Relaxed crystal structures

BiTeSe4 (P2/m), relaxed in rev-vdW-DF2:
{"group": "P2/m", "cell": {"a": 6.473, "b": 3.959, "c": 6.93, "beta": 111.26}, "sites": [["Bi", "1a", 0, 0, 0], ["Te", "1f", 0, 0.5, 0.5], ["Se", "2m", 0.2846, 0, 0.753], ["Se", "2n", 0.2895, 0.5, 0.2761]]}

Bi2Ge3Se6 (R3m), relaxed in rev-vdW-DF2:
{"group": "R3m", "cell": {"a": 4.003, "c": 61.402}, "sites": [["Bi", "3a", 0, 0, 0], ["Bi", "3a", 0, 0, 0.2676], ["Ge", "3a", 0, 0, 0.4528], ["Ge", "3a", 0, 0, 0.5379], ["Ge", "3a", 0, 0, 0.7291], ["Se", "3a", 0, 0, 0.0839], ["Se", "3a", 0, 0, 0.1837], ["Se", "3a", 0, 0, 0.3614], ["Se", "3a", 0, 0, 0.6342], ["Se", "3a", 0, 0, 0.8071], ["Se", "3a", 0, 0, 0.9067]]}

Bi2Ge3Se6 (R-3m), relaxed in rev-vdW-DF2:
{"group": "R-3m", "cell": {"a": 4.071, "c": 58.523}, "sites": [["Ge", "3a", 0, 0, 0], ["Se", "6c", 0, 0, 0.3607], ["Ge", "6c", 0, 0, 0.7215], ["Se", "6c", 0, 0, 0.0818], ["Bi", "6c", 0, 0, 0.4494], ["Se", "6c", 0, 0, 0.8105]]}

Bi3InSe6 (R3m), relaxed in rev-vdW-DF2:
{"group": "R3m", "cell": {"a": 4.127, "c": 57.222}, "sites": [["Bi", "3a", 0, 0, 0], ["Bi", "3a", 0, 0, 0.1016], ["Bi", "3a", 0, 0, 0.5034], ["In", "3a", 0, 0, 0.6012], ["Se", "3a", 0, 0, 0.1979], ["Se", "3a", 0, 0, 0.2989], ["Se", "3a", 0, 0, 0.4069], ["Se", "3a", 0, 0, 0.6945], ["Se", "3a", 0, 0, 0.8023], ["Se", "3a", 0, 0, 0.9117]]}

Bi2GeS4 (R-3m), relaxed in rev-vdW-DF2:
{"group": "R-3m", "cell": {"a": 3.98, "c": 37.346}, "sites": [["Bi", "6c", 0, 0, 0.4247], ["Ge", "3a", 0, 0, 0], ["S", "6c", 0, 0, 0.131], ["S", "6c", 0, 0, 0.2931]]}

Sr2Bi2S5 (P-3m1), relaxed in rev-vdW-DF2:
{"group": "P-3m1", "cell": {"a": 4.139, "c": 16.151}, "sites": [["Sr", "2d", "1/3", "2/3", 0.1096], ["Bi", "2c", 0, 0, 0.3333], ["S", "1a", 0, 0, 0], ["S", "2d", "1/3", "2/3", 0.4189], ["S", "2d", "1/3", "2/3", 0.7825]]}

Sr2Bi2S5 (Pnma), relaxed in rev-vdW-DF2:
{"group": "Pnma", "cell": {"a": 20.786, "b": 4.117, "c": 10.968}, "sites": [["Sr", "4c", 0.5996, 0.75, 0.5044], ["Sr", "4c", 0.7135, 0.75, 0.1841], ["Bi", "4c", 0.4717, 0.75, 0.8023], ["Bi", "4c", 0.3653, 0.75, 0.1198], ["S", "4c", 0.5222, 0.25, 0.6489], ["S", "4c", 0.634, 0.25, 0.3214], ["S", "4c", 0.7418, 0.25, -0.0115], ["S", "4c", 0.4203, 0.25, 0.9528], ["S", "4c", 0.3249, 0.25, 0.2668]]}

BiScSe3 (P21/m), relaxed in rev-vdW-DF2:
{"group": "P2_1/m", "cell": {"a": 6.716, "b": 3.976, "c": 10.366, "beta": 98.93}, "sites": [["Bi", "2e", 0.1575, 0.25, 0.1458], ["Sc", "2e", 0.2658, 0.25, 0.5139], ["Se", "2e", 0.542, 0.25, 0.346], ["Se", "2e", 0.7387, 0.25, 1.0266], ["Se", "2e", 0.9431, 0.25, 0.6398]]}

BiScSe3 (Pnma), relaxed in rev-vdW-DF2:
{"group": "Pnma", "cell": {"a": 9.815, "b": 3.986, "c": 13.58}, "sites": [["Sc", "4c", 0.1574, 0.25, 0.0361], ["Bi", "4c", 0.4663, 0.75, 0.1543], ["Se", "4c", 1.0109, 0.75, 0.1158], ["Se", "4c", 0.3321, 0.75, 0.9688], ["Se", "4c", 0.2874, 0.25, 0.2135]]}
